Relaxed structures: P21/c As2Se3(010) on P6222 CrSi2(10-10)

1 cell of As2Se3(010) on 2 of CrSi2(10-10), with [100] along [1-210]; the film is strained by +4.2% and +1.2% in the plane and −1.2% along its normal. The learned potential PET-MAD placed the film on the substrate, for up to three pairs of terminations. DFT then relaxed up to 6 Å on each side of the interface, with the rest of the substrate held and the rest of the film rigid, and the same atoms of each slab alone.

The strained slab of P21/c As2Se3(010) alone (20 As and 30 Se atoms), relaxed in r2SCAN+rVV10:
50
Lattice="4.3608 0 0 0 12.6202 0 0 0 35.84" pbc="T T F"
Se 1.137 4.331 6.531
Se 1.172 11.28 6.656
As 2.681 6.022 7.362
Se 3.546 1.47 7.524
As 2.707 9.571 7.48
Se 1.351 7.792 8.501
As 0.527 3.244 8.592
As 0.514 12.382 8.68
Se 3.321 4.929 9.398
Se 3.345 10.649 9.539
Se 3.093 1.669 11.424
Se 3.095 7.39 11.664
As 1.548 12.576 12.275
Se 0.699 4.556 12.512
As 1.512 9.062 12.453
As 3.695 2.745 13.512
Se 2.878 10.864 13.466
As 3.731 6.274 13.696
Se 0.917 1.075 14.307
Se 0.92 7.982 14.546
Se 1.089 4.274 16.339
Se 1.085 11.158 16.611
As 2.629 5.987 17.187
Se 3.483 1.377 17.432
As 2.673 9.492 17.403
As 0.491 3.188 18.424
Se 1.302 7.687 18.398
As 0.443 12.289 18.635
Se 3.263 4.856 19.213
Se 3.268 10.575 19.492
Se 3.093 1.669 21.286
Se 3.095 7.39 21.526
As 1.548 12.576 22.136
As 1.512 9.062 22.315
Se 0.699 4.556 22.373
Se 2.878 10.864 23.328
As 3.695 2.745 23.374
As 3.731 6.274 23.558
Se 0.917 1.075 24.169
Se 0.92 7.982 24.407
Se 1.17 4.373 26.307
Se 1.159 11.245 26.438
As 2.724 6.08 27.179
As 2.74 9.573 27.266
Se 3.541 1.5 27.389
Se 1.379 7.794 28.309
As 0.564 3.283 28.372
As 0.538 12.348 28.475
Se 3.359 4.965 29.204
Se 3.329 10.676 29.317
